Relaxed surfaces of Zn3Se2S (Cc)

Miller indices refer to the conventional cell with roughly a = 6.9 Å, b = 12.0 Å, c = 6.9 Å, beta = 109.5°. A slab's termination, or an adsorbate's site, needn't be the most stable one. Unless it was free, the lattice is the bulk crystal's, which may come from another functional.

A (010) slab with H added as an adsorbate (1 H, 4 S, 8 Se and 12 Zn atoms, net moment 0.8 μB), relaxed in RPBE with the first 16 atoms held:
25
Lattice="6.9869 0 0 -2.3254 6.593 0 0 0 24.1749" pbc="T T F"
Se 0.019 2.545 5.604
S 2.389 5.804 5.69
Zn 6.732 0.203 6.217
Zn 2.135 3.574 6.244
Zn 1.308 6.573 7.636
Zn -0.991 3.258 7.766
Se -1.049 5.77 7.822
Se 3.607 2.472 7.862
S 0.104 2.484 9.811
Se 2.427 5.778 9.788
Zn 0.108 0.08 9.875
Zn 2.395 3.258 9.949
Zn -1.099 3.258 11.726
Zn 3.602 0.08 11.8
S 3.598 2.484 11.864
Se -1.067 5.778 11.887
Zn 0.084 0.094 13.881
Se 0.068 2.543 13.865
Zn 2.499 3.2 13.919
Se 2.441 5.757 13.864
Zn 3.336 0.318 15.438
S -1.006 5.729 15.787
Se 3.388 2.565 16.165
Zn 5.88 2.975 16.161
H -1.532 6.486 16.782

A (010) slab with H added as an adsorbate (1 H, 4 S, 8 Se and 12 Zn atoms, net moment 1 μB), relaxed in RPBE with the first 16 atoms held:
25
Lattice="6.9869 0 0 -2.3254 6.593 0 0 0 24.1749" pbc="T T F"
Se 0.019 2.545 5.604
S 2.389 5.804 5.69
Zn 6.732 0.203 6.217
Zn 2.135 3.574 6.244
Zn 1.308 6.573 7.636
Zn -0.991 3.258 7.766
Se -1.049 5.77 7.822
Se 3.607 2.472 7.862
S 0.104 2.484 9.811
Se 2.427 5.778 9.788
Zn 0.108 0.08 9.875
Zn 2.395 3.258 9.949
Zn -1.099 3.258 11.726
Zn 3.602 0.08 11.8
S 3.598 2.484 11.864
Se -1.067 5.778 11.887
Se 0.092 2.473 13.821
Zn 2.483 3.255 13.864
Se 2.419 5.771 13.869
Zn -2.2 6.563 14.027
Zn 3.159 0.167 15.453
Zn -1.149 3.493 15.735
S -1.165 5.779 15.981
Se 3.357 2.501 16.094
H 5.669 2.388 16.905

A (010) slab with H added as an adsorbate (1 H, 4 S, 8 Se and 12 Zn atoms), relaxed in RPBE with the first 16 atoms held:
25
Lattice="6.9869 0 0 -2.3254 6.593 0 0 0 24.1749" pbc="T T F"
Se 0.019 2.545 5.604
S 2.389 5.804 5.69
Zn 6.732 0.203 6.217
Zn 2.135 3.574 6.244
Zn 1.308 6.573 7.636
Zn -0.991 3.258 7.766
Se -1.049 5.77 7.822
Se 3.607 2.472 7.862
S 0.104 2.484 9.811
Se 2.427 5.778 9.788
Zn 0.108 0.08 9.875
Zn 2.395 3.258 9.949
Zn -1.099 3.258 11.726
Zn 3.602 0.08 11.8
S 3.598 2.484 11.864
Se -1.067 5.778 11.887
Zn 6.742 0.274 13.458
Se 0.087 2.596 13.903
Zn 2.576 3.153 13.931
Se 2.351 5.737 13.933
Zn 3.503 0.152 15.922
Se 3.44 2.55 16.167
Zn -1.08 3.108 16.18
S 0.06 5.122 17.207
H 1.174 4.352 17.267

A (010) slab with H added as an adsorbate (1 H, 4 S, 8 Se and 12 Zn atoms, net moment 0.8 μB), relaxed in RPBE with the first 16 atoms held:
25
Lattice="6.9869 0 0 -2.3254 6.593 0 0 0 24.1749" pbc="T T F"
Se 0.019 2.545 5.604
S 2.389 5.804 5.69
Zn 6.732 0.203 6.217
Zn 2.135 3.574 6.244
Zn 1.308 6.573 7.636
Zn -0.991 3.258 7.766
Se -1.049 5.77 7.822
Se 3.607 2.472 7.862
S 0.104 2.484 9.811
Se 2.427 5.778 9.788
Zn 0.108 0.08 9.875
Zn 2.395 3.258 9.949
Zn -1.099 3.258 11.726
Zn 3.602 0.08 11.8
S 3.598 2.484 11.864
Se -1.067 5.778 11.887
Zn 6.751 0.273 13.472
Se 0.079 2.599 13.893
Zn 2.564 3.162 13.923
Se 2.352 5.741 13.928
Zn 3.499 0.158 15.927
Se 3.434 2.553 16.146
Zn -1.053 3.029 16.247
H 1.224 4.347 17.228
S 0.101 5.108 17.194

A (010) slab with H added as an adsorbate (1 H, 4 S, 8 Se and 12 Zn atoms), relaxed in RPBE with the first 16 atoms held:
25
Lattice="6.9869 0 0 -2.3254 6.593 0 0 0 24.1749" pbc="T T F"
Se 0.019 2.545 5.604
S 2.389 5.804 5.69
Zn 6.732 0.203 6.217
Zn 2.135 3.574 6.244
Zn 1.308 6.573 7.636
Zn -0.991 3.258 7.766
Se -1.049 5.77 7.822
Se 3.607 2.472 7.862
S 0.104 2.484 9.811
Se 2.427 5.778 9.788
Zn 0.108 0.08 9.875
Zn 2.395 3.258 9.949
Zn -1.099 3.258 11.726
Zn 3.602 0.08 11.8
S 3.598 2.484 11.864
Se -1.067 5.778 11.887
Se 0.015 2.502 13.87
Zn 2.437 3.14 13.877
Se 2.394 5.747 13.953
Zn -2.243 6.558 14.019
Zn 3.222 0.633 15.362
Zn -1.112 3.747 15.679
S -1.076 6.014 15.996
Se 4.647 2.045 17.067
H 3.556 2.946 17.509

A (010) slab (4 S, 8 Se and 12 Zn atoms), relaxed in RPBE with the first 16 atoms held:
24
Lattice="6.9869 0 0 -2.3254 6.593 0 0 0 24.1749" pbc="T T F"
Se 0.019 2.545 5.604
S 2.389 5.804 5.69
Zn 6.732 0.203 6.217
Zn 2.135 3.574 6.244
Zn 1.308 6.573 7.636
Zn -0.991 3.258 7.766
Se -1.049 5.77 7.822
Se 3.607 2.472 7.862
S 0.104 2.484 9.811
Se 2.427 5.778 9.788
Zn 0.108 0.08 9.875
Zn 2.395 3.258 9.949
Zn -1.099 3.258 11.726
Zn 3.602 0.08 11.8
S 3.598 2.484 11.864
Se -1.067 5.778 11.887
Se 0.115 2.473 13.811
Zn 2.504 3.259 13.907
Se 2.446 5.771 13.853
Zn -2.184 6.575 14.038
Zn 5.629 3.575 15.427
Zn 3.239 0.201 15.459
S -1.105 5.805 15.984
Se 3.515 2.544 16.068
